Relaxed structures: In0.625Al0.25Ga0.125As/In0.0625Al0.9375As on InP(001)

Each layer is strained to the substrate's lattice, and an alloy is one quasirandom cell.

A superlattice of the two layers (Al29As48Ga4In15), relaxed in r2SCAN:
96
Lattice="8.3226 0 0 0 8.3226 0 0 0 34.3667" pbc="T T T"
Ga 4.179 4.18 0.821
Al 8.305 4.179 0.78
In 4.184 8.309 0.776
In 8.301 8.308 0.768
As 2.07 4.241 2.155
As 6.254 4.161 2.231
As 2.079 8.236 2.302
As 6.245 0.005 2.383
In 2.078 2.113 3.72
Al 6.243 2.109 3.68
Ga 2.079 6.206 3.662
Al 6.243 6.216 3.66
As 4.166 6.228 5.02
As 8.317 6.228 5.023
As 4.283 2.085 5.148
As 8.199 2.085 5.152
In 4.201 4.198 6.675
In 8.282 4.199 6.674
In 4.199 8.277 6.683
In 8.282 8.277 6.683
As 2.079 0.001 8.227
As 2.079 4.161 8.182
As 6.243 4.272 8.305
As 6.242 8.211 8.349
In 2.078 2.109 9.789
In 6.246 2.106 9.791
In 2.076 6.217 9.785
Al 6.245 6.213 9.787
As 4.27 6.161 11.249
As 8.211 6.147 11.265
As 0.001 2.172 11.388
As 4.162 2.166 11.373
Ga 4.2 4.205 12.751
Al 8.288 4.2 12.778
In 4.204 8.284 12.802
In 8.281 8.282 12.805
As 2.099 4.281 14.088
As 6.226 4.17 14.216
As 2.083 8.209 14.313
As 6.241 0.001 14.445
In 2.106 2.146 15.642
Al 6.218 2.142 15.687
Ga 2.106 6.179 15.676
Al 6.222 6.189 15.689
As 0.002 6.111 17.012
As 8.233 2.208 17.082
As 4.165 6.214 17.108
As 4.251 2.103 17.178
Al 4.174 4.174 18.534
Al 8.311 4.177 18.53
Al 4.175 8.307 18.494
In 8.312 8.303 18.472
As 2.174 -0.001 19.941
As 2.081 4.163 19.892
As 6.242 4.181 19.923
As 6.149 8.308 19.971
Al 2.094 2.09 21.28
Al 6.228 2.091 21.287
Al 2.095 6.234 21.284
Al 6.228 6.235 21.316
As 0.002 2.078 22.643
As 4.159 2.089 22.665
As 0.007 6.246 22.654
As 4.154 6.235 22.677
Al 0.003 0.003 24.025
Al 4.158 0.003 24.03
Al 0.003 4.16 24.023
Al 4.158 4.16 24.027
As 2.08 0.002 25.402
As 6.242 0.001 25.398
As 2.091 4.16 25.389
As 6.231 4.162 25.385
Al 2.095 2.088 26.76
Al 6.227 2.088 26.759
Al 2.095 6.236 26.761
Al 6.227 6.236 26.76
As 0.001 2.161 28.076
As 0 6.162 28.081
As 4.16 2.068 28.158
As 4.161 6.256 28.163
Al 0.002 4.159 29.51
Al 4.159 4.159 29.512
In 0.002 0.004 29.58
Al 4.159 0.004 29.573
As 2.082 4.159 30.884
As 6.241 4.154 30.871
As 2.184 0.003 31.062
As 6.138 0.009 31.051
Al 2.097 2.139 32.338
Al 6.225 2.141 32.333
Al 2.097 6.185 32.327
Al 6.226 6.185 32.298
As 8.306 6.137 33.64
As 4.162 2.203 33.712
As 8.321 2.187 33.675
As 4.178 6.122 33.677
